Relaxed structures from a DFT study of Cu(hfac)2 adsorbed on Al-terminated θ-CuAl2(001) precovered with 1.6 CH3CH(CH2)CH3 per nm²

They can include metastable forms and reference structures, such as a clean host or a free molecule. Learned potentials proposed many of the starting structures, and made any amorphous part.

A slab (Al80C22Cu31F12H29O4), relaxed in rev-vdW-DF2 with the first 60 atoms held:
178
Lattice="13.5152 0 0 0 13.5152 0 0 0 25" pbc="T T F"
Al 2.275 0.068 6
Al 5.474 0.428 6
Al 13.447 2.275 6
Al 3.131 2.635 6
Al 7.681 2.771 6
Al 10.88 3.131 6
Al 5.338 4.978 6
Al 8.537 5.338 6
Al 13.087 5.474 6
Al 2.771 5.834 6
Al 10.744 7.681 6
Al 0.428 8.041 6
Al 4.978 8.177 6
Al 8.177 8.537 6
Al 2.635 10.384 6
Al 5.834 10.744 6
Al 10.384 10.88 6
Al 0.068 11.24 6
Al 8.041 13.087 6
Al 11.24 13.447 6
Cu 0 0 7.218
Cu 9.461 1.352 7.218
Cu 5.406 2.703 7.218
Cu 1.352 4.055 7.218
Cu 10.812 5.406 7.218
Cu 6.758 6.758 7.218
Cu 2.703 8.109 7.218
Cu 12.164 9.461 7.218
Cu 8.109 10.812 7.218
Cu 4.055 12.164 7.218
Al 3.987 0.924 8.435
Al 7.186 1.284 8.435
Al 11.736 1.419 8.435
Al 1.419 1.779 8.435
Al 9.393 3.627 8.435
Al 12.591 3.987 8.435
Al 3.627 4.122 8.435
Al 6.826 4.482 8.435
Al 1.284 6.33 8.435
Al 4.482 6.69 8.435
Al 9.033 6.826 8.435
Al 12.232 7.186 8.435
Al 6.69 9.033 8.435
Al 9.889 9.393 8.435
Al 0.924 9.529 8.435
Al 4.122 9.889 8.435
Al 12.096 11.736 8.435
Al 1.779 12.096 8.435
Al 6.33 12.232 8.435
Al 9.529 12.591 8.435
Cu 0 0 9.653
Cu 9.461 1.352 9.653
Cu 5.406 2.703 9.653
Cu 1.352 4.055 9.653
Cu 10.812 5.406 9.653
Cu 6.758 6.758 9.653
Cu 2.703 8.109 9.653
Cu 12.164 9.461 9.653
Cu 8.109 10.812 9.653
Cu 4.055 12.164 9.653
Al 7.702 2.82 10.724
Al 2.299 0.093 10.772
Al 3.121 2.611 10.794
Al 10.955 3.103 10.78
Al 5.311 5.005 10.807
Al 8.552 5.371 10.844
Al 2.755 5.842 10.807
Al 10.672 7.713 10.793
Al 0.421 7.971 10.826
Al 5.007 8.207 10.786
Al 2.623 10.399 10.8
Al 5.855 10.72 10.792
Al 10.405 10.936 10.818
Al 0.044 11.249 10.818
Al 8.043 13.081 10.821
Al 11.246 13.404 10.823
Al 5.451 0.438 10.868
Al 13.496 2.258 10.854
Al 13.11 5.433 10.943
Al 8.132 8.569 10.924
Cu 9.479 1.28 12.068
Cu 5.337 2.665 12.123
Cu 10.838 5.427 12.127
Cu 2.74 8.108 12.1
Cu 4.086 12.181 12.113
Cu 0.006 13.483 12.121
Cu 1.382 4.073 12.175
Cu 6.82 6.753 12.156
Cu 12.172 9.489 12.152
Cu 8.174 10.863 12.175
Al 7.159 1.376 13.037
Al 11.757 1.439 13.014
Al 1.664 1.69 13.023
Al 9.377 3.49 13.027
Al 6.885 4.363 12.996
Al 9.899 9.32 13.005
Al 1.043 9.584 12.995
Al 4.309 9.856 13.041
Al 1.865 12.096 13.046
Al 6.33 12.296 13.027
Al 3.703 4.18 13.052
Al 4.587 6.748 13.112
Al 12.336 7.201 13.054
Al 12.748 3.828 13.324
Al 1.906 6.192 13.436
Al 8.942 6.442 13.441
Al 6.778 9.023 13.402
Al 12.715 11.573 13.513
Al 4.181 0.82 13.565
Al 8.947 12.922 13.59
O 9.251 8.107 14.288
Cu 10.809 5.034 14.488
O 13.031 6.981 14.657
C 8.029 8.524 15.03
O 12.552 4.163 15.128
O 8.784 5.64 15.108
C 0.805 6.643 15.152
F 1.29 9.028 15.236
H 10.524 1.976 15.274
F 9.343 10.468 15.316
H 3.937 3.261 15.351
C 4.427 0.437 15.535
H 7.999 1.631 15.537
C 12.353 11.476 15.476
H 1.286 12.939 15.464
H 11.268 11.374 15.601
C 8.995 13.203 15.59
H 5.223 13.195 15.668
H 12.77 10.498 15.787
H 3.482 13.426 15.778
C 7.461 7.46 15.896
H 8.193 12.527 15.928
H 12.493 0.041 16.042
C 7.888 6.188 15.96
C 1.328 7.827 15.957
C 8.485 9.619 15.97
H 9.927 12.805 16.021
C 13.471 4.453 16.086
C 0.8 5.496 16.098
C 8.736 1.084 16.174
C 10.009 1.918 16.25
H 2.655 2.443 16.286
C 3.709 2.762 16.315
F 6.726 4.144 16.252
F 2.618 7.664 16.332
H 5.679 1.932 16.445
F 7.437 10.345 16.43
C 0.875 12.645 16.448
C 12.865 12.581 16.411
C 4.64 1.572 16.548
H 9.809 2.945 16.59
H 6.678 7.788 16.581
F 0.092 2.172 16.729
H 1.305 11.665 16.715
C 7.303 5.192 16.924
H 1.531 5.524 16.909
H 10.719 1.464 16.96
H 3.82 3.526 17.101
F 0.611 8.092 17.07
F 9.174 9.189 17.055
C 13.457 3.444 17.206
H 1.23 13.388 17.178
H 7.2 0.362 17.554
C 8.122 0.96 17.575
F 8.258 4.652 17.722
F 6.35 5.722 17.721
H 11.222 12.334 17.841
C 12.322 12.376 17.832
F 12.271 3.466 17.871
C 4.453 1.058 17.983
H 7.888 1.946 18.004
F 0.919 3.645 18.119
H 5.064 0.164 18.174
H 8.834 0.455 18.249
H 3.399 0.783 18.153
H 12.695 11.427 18.25
H 12.639 13.193 18.501
H 4.726 1.825 18.724

A slab (Al80C22Cu31F12H29O4), relaxed in rev-vdW-DF2 with the first 60 atoms held:
178
Lattice="13.5152 0 0 0 13.5152 0 0 0 25" pbc="T T F"
Al 2.275 0.068 6
Al 5.474 0.428 6
Al 13.447 2.275 6
Al 3.131 2.635 6
Al 7.681 2.771 6
Al 10.88 3.131 6
Al 5.338 4.978 6
Al 8.537 5.338 6
Al 13.087 5.474 6
Al 2.771 5.834 6
Al 10.744 7.681 6
Al 0.428 8.041 6
Al 4.978 8.177 6
Al 8.177 8.537 6
Al 2.635 10.384 6
Al 5.834 10.744 6
Al 10.384 10.88 6
Al 0.068 11.24 6
Al 8.041 13.087 6
Al 11.24 13.447 6
Cu 0 0 7.218
Cu 9.461 1.352 7.218
Cu 5.406 2.703 7.218
Cu 1.352 4.055 7.218
Cu 10.812 5.406 7.218
Cu 6.758 6.758 7.218
Cu 2.703 8.109 7.218
Cu 12.164 9.461 7.218
Cu 8.109 10.812 7.218
Cu 4.055 12.164 7.218
Al 3.987 0.924 8.435
Al 7.186 1.284 8.435
Al 11.736 1.419 8.435
Al 1.419 1.779 8.435
Al 9.393 3.627 8.435
Al 12.591 3.987 8.435
Al 3.627 4.122 8.435
Al 6.826 4.482 8.435
Al 1.284 6.33 8.435
Al 4.482 6.69 8.435
Al 9.033 6.826 8.435
Al 12.232 7.186 8.435
Al 6.69 9.033 8.435
Al 9.889 9.393 8.435
Al 0.924 9.529 8.435
Al 4.122 9.889 8.435
Al 12.096 11.736 8.435
Al 1.779 12.096 8.435
Al 6.33 12.232 8.435
Al 9.529 12.591 8.435
Cu 0 0 9.653
Cu 9.461 1.352 9.653
Cu 5.406 2.703 9.653
Cu 1.352 4.055 9.653
Cu 10.812 5.406 9.653
Cu 6.758 6.758 9.653
Cu 2.703 8.109 9.653
Cu 12.164 9.461 9.653
Cu 8.109 10.812 9.653
Cu 4.055 12.164 9.653
Al 3.108 2.552 10.691
Al 7.722 2.828 10.672
Al 8.576 5.333 10.745
Al 2.292 0.05 10.794
Al 13.402 2.303 10.765
Al 10.85 3.148 10.847
Al 10.735 7.671 10.812
Al 0.393 7.969 10.776
Al 4.991 8.169 10.797
Al 8.217 8.523 10.791
Al 2.616 10.412 10.815
Al 0.058 11.251 10.806
Al 7.982 13.133 10.818
Al 5.462 0.438 10.932
Al 5.302 4.992 10.873
Al 13.044 5.393 10.919
Al 2.794 5.832 10.855
Al 5.844 10.746 10.871
Al 10.395 10.872 10.913
Al 11.258 13.417 10.874
Cu 0.026 0.017 12.118
Cu 9.522 1.356 12.129
Cu 5.43 2.711 12.078
Cu 1.306 4.057 12.127
Cu 6.753 6.688 12.075
Cu 2.716 8.095 12.107
Cu 8.117 10.85 12.129
Cu 10.819 5.314 12.204
Cu 12.153 9.494 12.162
Cu 4.145 12.196 12.202
Al 7.188 4.379 12.868
Al 1.592 1.74 13.006
Al 11.897 1.689 12.96
Al 3.555 3.929 12.983
Al 1.189 6.4 13.038
Al 9.02 6.788 13.049
Al 0.99 9.568 13.022
Al 4.236 9.815 13.03
Al 7.315 1.508 13.051
Al 12.216 7.186 13.09
Al 6.746 8.887 13.109
Al 1.882 12.149 13.131
Al 9.628 12.613 13.062
Al 4.566 6.898 13.279
Al 9.948 9.242 13.271
Al 4.093 0.966 13.427
Al 12.709 11.597 13.437
Al 6.353 12.177 13.391
Al 9.686 3.469 13.607
Al 12.749 4.186 13.615
O 6.653 0.355 14.345
Cu 8.095 10.524 14.519
O 10.269 12.288 14.666
O 6.231 11.346 15.036
C 5.4 0.703 15.075
C 4.519 6.062 15.116
O 9.798 9.496 15.091
C 11.568 11.975 15.148
H 3.805 5.209 15.17
H 5.52 5.607 15.229
F 11.982 0.829 15.321
F 6.219 2.968 15.281
H 0.919 2.115 15.405
H 7.982 5.541 15.388
H 2.629 8.178 15.405
C 9.629 3.262 15.616
C 12.991 4.491 15.599
H 8.748 2.628 15.833
H 1.643 4.529 15.752
H 12.777 5.558 15.781
H 10.5 2.648 15.897
C 5.664 1.92 15.957
C 10.789 9.725 15.993
C 11.62 10.778 16.025
C 5.479 11.889 16.025
C 5.015 13.147 16.025
C 12.065 13.141 15.991
H 12.168 3.934 16.078
H 10.366 5.225 16.141
H 2.074 6.676 16.183
C 0.781 4.11 16.313
C 4.223 6.985 16.313
F 11.278 7.427 16.291
C 2.788 7.512 16.268
H 4.913 7.847 16.258
F 13.367 12.982 16.348
C 0.964 2.597 16.4
C 8.249 5.264 16.425
F 4.498 2.369 16.492
C 9.587 4.528 16.492
F 4.008 10.133 16.614
H 7.436 4.631 16.813
H 12.409 10.763 16.778
H 4.339 13.442 16.829
H 1.928 2.327 16.855
F 6.509 1.673 16.992
H 0.159 2.149 17.005
H 8.277 6.192 17.016
C 10.937 8.58 16.96
C 5.047 10.899 17.072
F 11.358 13.329 17.131
H 2.535 8.076 17.177
F 6.049 10.045 17.393
C 4.496 6.25 17.631
F 9.774 8.312 17.605
C 0.797 4.697 17.732
H 3.857 5.357 17.717
H 0.682 5.791 17.721
H 5.544 5.923 17.693
F 11.89 8.784 17.893
H 10.885 3.692 18.046
C 9.903 4.181 17.954
F 4.62 11.489 18.208
H 13.475 4.281 18.317
H 1.732 4.454 18.261
H 9.145 3.488 18.355
H 4.29 6.901 18.495
H 9.91 5.084 18.585

A slab (Al80C22Cu31F12H29O4), relaxed in rev-vdW-DF2 with the first 60 atoms held:
178
Lattice="13.5152 0 0 0 13.5152 0 0 0 25" pbc="T T F"
Al 2.275 0.068 6
Al 5.474 0.428 6
Al 13.447 2.275 6
Al 3.131 2.635 6
Al 7.681 2.771 6
Al 10.88 3.131 6
Al 5.338 4.978 6
Al 8.537 5.338 6
Al 13.087 5.474 6
Al 2.771 5.834 6
Al 10.744 7.681 6
Al 0.428 8.041 6
Al 4.978 8.177 6
Al 8.177 8.537 6
Al 2.635 10.384 6
Al 5.834 10.744 6
Al 10.384 10.88 6
Al 0.068 11.24 6
Al 8.041 13.087 6
Al 11.24 13.447 6
Cu 0 0 7.218
Cu 9.461 1.352 7.218
Cu 5.406 2.703 7.218
Cu 1.352 4.055 7.218
Cu 10.812 5.406 7.218
Cu 6.758 6.758 7.218
Cu 2.703 8.109 7.218
Cu 12.164 9.461 7.218
Cu 8.109 10.812 7.218
Cu 4.055 12.164 7.218
Al 3.987 0.924 8.435
Al 7.186 1.284 8.435
Al 11.736 1.419 8.435
Al 1.419 1.779 8.435
Al 9.393 3.627 8.435
Al 12.591 3.987 8.435
Al 3.627 4.122 8.435
Al 6.826 4.482 8.435
Al 1.284 6.33 8.435
Al 4.482 6.69 8.435
Al 9.033 6.826 8.435
Al 12.232 7.186 8.435
Al 6.69 9.033 8.435
Al 9.889 9.393 8.435
Al 0.924 9.529 8.435
Al 4.122 9.889 8.435
Al 12.096 11.736 8.435
Al 1.779 12.096 8.435
Al 6.33 12.232 8.435
Al 9.529 12.591 8.435
Cu 0 0 9.653
Cu 9.461 1.352 9.653
Cu 5.406 2.703 9.653
Cu 1.352 4.055 9.653
Cu 10.812 5.406 9.653
Cu 6.758 6.758 9.653
Cu 2.703 8.109 9.653
Cu 12.164 9.461 9.653
Cu 8.109 10.812 9.653
Cu 4.055 12.164 9.653
Al 7.708 2.839 10.705
Al 2.29 0.081 10.771
Al 13.491 2.254 10.849
Al 3.118 2.602 10.8
Al 10.953 3.101 10.779
Al 5.311 5.009 10.804
Al 8.553 5.381 10.846
Al 2.755 5.838 10.806
Al 10.668 7.716 10.793
Al 0.424 7.972 10.829
Al 5.005 8.208 10.788
Al 2.626 10.405 10.812
Al 5.853 10.725 10.795
Al 10.404 10.934 10.809
Al 0.043 11.251 10.826
Al 8.039 13.079 10.817
Al 11.249 13.402 10.818
Al 5.439 0.445 10.869
Al 13.112 5.432 10.938
Al 8.13 8.576 10.932
Cu 9.483 1.265 12.071
Cu 5.335 2.682 12.099
Cu 10.834 5.423 12.12
Cu 2.741 8.101 12.106
Cu 4.078 12.19 12.126
Cu 0 13.473 12.121
Cu 1.379 4.054 12.172
Cu 6.821 6.762 12.163
Cu 12.184 9.49 12.156
Cu 8.172 10.875 12.18
Al 7.156 1.381 12.979
Al 11.753 1.43 13.01
Al 1.639 1.669 13.029
Al 9.373 3.487 13.02
Al 6.886 4.365 12.995
Al 12.333 7.193 13.04
Al 9.912 9.346 13.006
Al 1.062 9.594 12.999
Al 4.319 9.851 13.044
Al 6.317 12.311 13.016
Al 3.706 4.173 13.059
Al 4.583 6.739 13.111
Al 1.882 12.146 13.101
Al 12.73 3.826 13.304
Al 1.895 6.166 13.427
Al 8.952 6.47 13.429
Al 6.794 9.03 13.419
Al 12.766 11.556 13.544
Al 4.155 0.862 13.584
Al 8.895 12.94 13.634
O 9.277 8.13 14.286
Cu 10.791 5.027 14.485
O 12.999 6.906 14.643
C 8.064 8.548 15.042
O 12.509 4.116 15.113
O 8.813 5.664 15.094
C 0.775 6.571 15.14
F 1.217 8.95 15.217
H 10.496 1.85 15.295
F 9.377 10.505 15.315
H 5.856 1.447 15.384
H 11.203 12.079 15.429
C 4.894 0.91 15.477
H 7.939 1.734 15.492
H 2.866 2.989 15.524
C 12.196 11.606 15.453
C 8.775 13.242 15.635
H 12.018 10.555 15.756
H 5.163 13.389 15.762
H 4.501 3.597 15.95
C 7.515 7.484 15.921
C 1.286 7.756 15.943
H 7.87 12.661 15.884
C 7.943 6.212 15.974
C 8.534 9.646 15.975
H 1.475 11.415 16.013
C 13.413 4.4 16.085
C 0.759 5.429 16.095
H 13.351 13.309 16.13
H 2.199 0.578 16.177
C 8.61 1.156 16.169
C 9.936 1.904 16.246
H 9.595 12.754 16.183
C 3.655 2.986 16.302
F 6.876 4.127 16.343
F 2.582 7.616 16.308
H 9.792 2.967 16.494
F 7.489 10.361 16.458
C 13.051 12.318 16.517
C 4.093 1.555 16.62
H 6.752 7.812 16.628
F 13.418 2.131 16.779
H 1.477 5.463 16.916
C 0.793 11.528 16.872
C 2.908 0.683 17.017
H 10.585 1.473 17.024
C 7.411 5.221 16.973
F 9.244 9.211 17.045
F 0.574 8.005 17.063
C 13.338 3.417 17.225
H 3.231 3.48 17.189
H 0.517 10.521 17.218
H 3.249 13.19 17.296
H 6.963 0.636 17.514
H 4.768 1.617 17.496
C 7.947 1.125 17.554
H 11.316 13.111 17.604
H 1.349 12.021 17.681
F 8.401 4.752 17.776
F 6.447 5.735 17.766
C 12.233 12.537 17.798
H 2.352 1.108 17.867
F 12.15 3.524 17.88
H 7.817 2.138 17.962
F 0.803 3.587 18.142
H 11.936 11.567 18.229
H 8.578 0.554 18.256
H 12.819 13.082 18.554

A slab (Al80C22Cu31F12H29O4), relaxed in rev-vdW-DF2 with the first 60 atoms held:
178
Lattice="13.5152 0 0 0 13.5152 0 0 0 25" pbc="T T F"
Al 2.275 0.068 6
Al 5.474 0.428 6
Al 13.447 2.275 6
Al 3.131 2.635 6
Al 7.681 2.771 6
Al 10.88 3.131 6
Al 5.338 4.978 6
Al 8.537 5.338 6
Al 13.087 5.474 6
Al 2.771 5.834 6
Al 10.744 7.681 6
Al 0.428 8.041 6
Al 4.978 8.177 6
Al 8.177 8.537 6
Al 2.635 10.384 6
Al 5.834 10.744 6
Al 10.384 10.88 6
Al 0.068 11.24 6
Al 8.041 13.087 6
Al 11.24 13.447 6
Cu 0 0 7.218
Cu 9.461 1.352 7.218
Cu 5.406 2.703 7.218
Cu 1.352 4.055 7.218
Cu 10.812 5.406 7.218
Cu 6.758 6.758 7.218
Cu 2.703 8.109 7.218
Cu 12.164 9.461 7.218
Cu 8.109 10.812 7.218
Cu 4.055 12.164 7.218
Al 3.987 0.924 8.435
Al 7.186 1.284 8.435
Al 11.736 1.419 8.435
Al 1.419 1.779 8.435
Al 9.393 3.627 8.435
Al 12.591 3.987 8.435
Al 3.627 4.122 8.435
Al 6.826 4.482 8.435
Al 1.284 6.33 8.435
Al 4.482 6.69 8.435
Al 9.033 6.826 8.435
Al 12.232 7.186 8.435
Al 6.69 9.033 8.435
Al 9.889 9.393 8.435
Al 0.924 9.529 8.435
Al 4.122 9.889 8.435
Al 12.096 11.736 8.435
Al 1.779 12.096 8.435
Al 6.33 12.232 8.435
Al 9.529 12.591 8.435
Cu 0 0 9.653
Cu 9.461 1.352 9.653
Cu 5.406 2.703 9.653
Cu 1.352 4.055 9.653
Cu 10.812 5.406 9.653
Cu 6.758 6.758 9.653
Cu 2.703 8.109 9.653
Cu 12.164 9.461 9.653
Cu 8.109 10.812 9.653
Cu 4.055 12.164 9.653
Al 7.704 2.825 10.739
Al 2.304 0.103 10.767
Al 13.466 2.263 10.832
Al 3.14 2.619 10.803
Al 10.925 3.114 10.804
Al 5.35 4.996 10.844
Al 2.787 5.836 10.792
Al 10.67 7.71 10.768
Al 0.418 7.982 10.832
Al 5.002 8.237 10.762
Al 2.613 10.412 10.793
Al 5.861 10.746 10.804
Al 0.031 11.249 10.829
Al 8.049 13.071 10.842
Al 11.238 13.396 10.805
Al 5.463 0.459 10.881
Al 8.53 5.374 10.895
Al 13.118 5.452 10.946
Al 8.134 8.571 10.904
Al 10.397 10.916 10.865
Cu 9.47 1.276 12.069
Cu 10.851 5.447 12.104
Cu 6.783 6.788 12.093
Cu 2.735 8.125 12.089
Cu 4.09 12.201 12.115
Cu 0.01 13.485 12.119
Cu 5.38 2.712 12.151
Cu 1.387 4.078 12.151
Cu 12.143 9.493 12.173
Cu 8.197 10.852 12.218
Al 11.736 1.392 13.011
Al 1.655 1.705 12.993
Al 9.836 9.137 13.032
Al 1.041 9.604 12.994
Al 4.278 9.874 13.032
Al 6.339 12.315 13.046
Al 7.18 1.415 13.082
Al 9.39 3.485 13.061
Al 3.688 4.182 13.073
Al 4.573 6.765 13.081
Al 12.327 7.222 13.074
Al 1.876 12.124 13.065
Al 12.744 3.775 13.243
Al 6.854 4.424 13.192
Al 1.89 6.21 13.394
Al 6.739 9.049 13.357
Al 8.845 6.273 13.519
Al 12.726 11.586 13.521
Al 4.196 0.821 13.553
Al 8.955 12.935 13.629
Cu 10.879 5.13 14.435
O 9.08 7.901 14.376
O 13.013 6.968 14.682
O 7.615 5.421 14.768
C 7.869 8.448 15.046
O 12.567 4.127 15.051
C 0.804 6.631 15.127
H 10.324 2.097 15.183
F 1.274 9.005 15.294
F 9.335 10.274 15.405
H 4.748 11.72 15.403
H 11.22 11.32 15.545
C 12.311 11.408 15.467
C 4.221 0.982 15.56
H 1.277 12.78 15.601
C 9.049 13.155 15.638
H 4.513 2.037 15.729
C 6.944 6.165 15.697
H 12.698 10.406 15.735
H 3.148 0.933 15.831
H 7.926 1.501 15.804
C 7.058 7.497 15.833
C 0.079 4.342 15.923
F 5.373 4.407 15.976
C 0.883 5.416 15.973
C 1.337 7.782 15.966
C 8.396 9.483 16.013
H 8.276 12.448 15.98
H 10.004 12.759 16.017
F 0.46 2.012 16.114
H 6.081 0.14 16.247
C 9.992 1.935 16.223
H 12.471 13.45 16.16
C 8.788 1.003 16.303
F 2.638 7.613 16.307
C 4.587 12.127 16.418
C 5.01 0.078 16.515
F 7.405 10.287 16.471
C 12.813 12.448 16.479
H 6.471 7.961 16.63
C 0.822 12.473 16.561
H 9.773 2.922 16.662
C 6.146 5.32 16.651
H 1.702 5.383 16.694
H 3.516 12.013 16.651
H 10.847 1.508 16.771
C 0.299 3.166 16.839
H 1.21 11.471 16.81
F 0.643 7.992 17.108
F 9.016 8.961 17.103
H 5.154 11.498 17.122
H 1.175 13.181 17.326
F 5.322 6.044 17.433
F 6.955 4.587 17.462
F 1.394 3.294 17.621
F 12.751 2.951 17.658
C 8.423 0.806 17.782
H 7.585 0.107 17.905
H 11.13 12.136 17.852
C 12.23 12.166 17.871
C 4.842 0.577 17.956
H 5.205 1.61 18.066
H 3.776 0.565 18.237
H 12.582 11.189 18.24
H 9.287 0.394 18.329
H 8.147 1.762 18.255
H 12.539 12.936 18.596
H 5.386 13.459 18.675

A slab (Al80C12Cu30H27), relaxed in rev-vdW-DF2 with the first 60 atoms held:
149
Lattice="13.5152 0 0 0 13.5152 0 0 0 25" pbc="T T F"
Al 2.275 0.068 6
Al 5.474 0.428 6
Al 13.447 2.275 6
Al 3.131 2.635 6
Al 7.681 2.771 6
Al 10.88 3.131 6
Al 5.338 4.978 6
Al 8.537 5.338 6
Al 13.087 5.474 6
Al 2.771 5.834 6
Al 10.744 7.681 6
Al 0.428 8.041 6
Al 4.978 8.177 6
Al 8.177 8.537 6
Al 2.635 10.384 6
Al 5.834 10.744 6
Al 10.384 10.88 6
Al 0.068 11.24 6
Al 8.041 13.087 6
Al 11.24 13.447 6
Cu 0 0 7.218
Cu 9.461 1.352 7.218
Cu 5.406 2.703 7.218
Cu 1.352 4.055 7.218
Cu 10.812 5.406 7.218
Cu 6.758 6.758 7.218
Cu 2.703 8.109 7.218
Cu 12.164 9.461 7.218
Cu 8.109 10.812 7.218
Cu 4.055 12.164 7.218
Al 3.987 0.924 8.435
Al 7.186 1.284 8.435
Al 11.736 1.419 8.435
Al 1.419 1.779 8.435
Al 9.393 3.627 8.435
Al 12.591 3.987 8.435
Al 3.627 4.122 8.435
Al 6.826 4.482 8.435
Al 1.284 6.33 8.435
Al 4.482 6.69 8.435
Al 9.033 6.826 8.435
Al 12.232 7.186 8.435
Al 6.69 9.033 8.435
Al 9.889 9.393 8.435
Al 0.924 9.529 8.435
Al 4.122 9.889 8.435
Al 12.096 11.736 8.435
Al 1.779 12.096 8.435
Al 6.33 12.232 8.435
Al 9.529 12.591 8.435
Cu 0 0 9.653
Cu 9.461 1.352 9.653
Cu 5.406 2.703 9.653
Cu 1.352 4.055 9.653
Cu 10.812 5.406 9.653
Cu 6.758 6.758 9.653
Cu 2.703 8.109 9.653
Cu 12.164 9.461 9.653
Cu 8.109 10.812 9.653
Cu 4.055 12.164 9.653
Al 2.293 0.103 10.773
Al 3.134 2.604 10.781
Al 7.695 2.797 10.784
Al 10.918 3.108 10.802
Al 5.331 4.972 10.823
Al 8.534 5.327 10.809
Al 13.096 5.477 10.813
Al 2.79 5.818 10.808
Al 10.735 7.698 10.815
Al 0.414 8.012 10.787
Al 4.987 8.178 10.819
Al 8.194 8.537 10.813
Al 2.584 10.405 10.774
Al 5.83 10.705 10.777
Al 0.014 11.261 10.848
Al 8.048 13.087 10.811
Al 5.459 0.438 10.867
Al 13.463 2.251 10.854
Al 10.403 10.931 10.869
Al 11.23 13.41 10.857
Cu 9.477 1.324 12.124
Cu 5.374 2.68 12.143
Cu 1.349 4.039 12.12
Cu 10.822 5.411 12.117
Cu 6.755 6.749 12.127
Cu 2.731 8.086 12.113
Cu 8.149 10.832 12.127
Cu 4.072 12.193 12.114
Cu 12.168 9.509 12.153
Cu 13.499 13.492 12.162
Al 7.156 1.285 13.026
Al 1.658 1.712 12.999
Al 1.014 9.532 13.012
Al 1.855 12.068 13.033
Al 6.323 12.246 13.02
Al 11.753 1.474 13.096
Al 9.383 3.632 13.072
Al 12.585 3.951 13.095
Al 3.617 4.129 13.074
Al 6.891 4.446 13.076
Al 1.238 6.331 13.073
Al 4.471 6.603 13.083
Al 9.032 6.838 13.097
Al 12.275 7.189 13.08
Al 6.67 9.045 13.088
Al 9.872 9.31 13.068
Al 4.178 9.884 13.068
Al 4.173 0.849 13.54
Al 9 12.791 13.478
Al 12.715 11.551 13.564
H 8.711 1.781 15.448
H 3.593 3.221 15.44
C 9.338 12.559 15.438
H 1.028 13.318 15.443
C 4.442 0.54 15.521
C 12.544 11.294 15.555
H 9.213 11.473 15.617
H 10.395 12.785 15.65
H 5.169 13.231 15.641
H 13.214 10.431 15.746
H 11.526 10.917 15.75
H 3.474 0.135 15.876
H 5.787 2.157 16.022
H 7.405 13.263 16.121
H 12.246 13.289 16.345
C 8.835 1.318 16.442
C 4.851 1.715 16.421
C 3.786 2.811 16.45
C 0.826 12.872 16.432
C 8.464 13.349 16.43
H 1.52 12.025 16.573
C 12.889 12.41 16.552
H 9.892 1.448 16.734
H 2.826 2.413 16.821
H 4.083 3.654 17.093
H 1.068 0.12 17.189
H 8.214 1.884 17.155
C 8.591 12.765 17.842
H 5.882 0.439 17.868
C 5.127 1.238 17.853
H 8.298 11.704 17.863
C 12.605 11.948 17.987
H 11.566 11.605 18.098
H 9.633 12.835 18.193
H 4.205 0.833 18.302
H 13.265 11.105 18.251
H 5.482 2.061 18.494
H 7.96 13.309 18.563
H 12.782 12.756 18.715
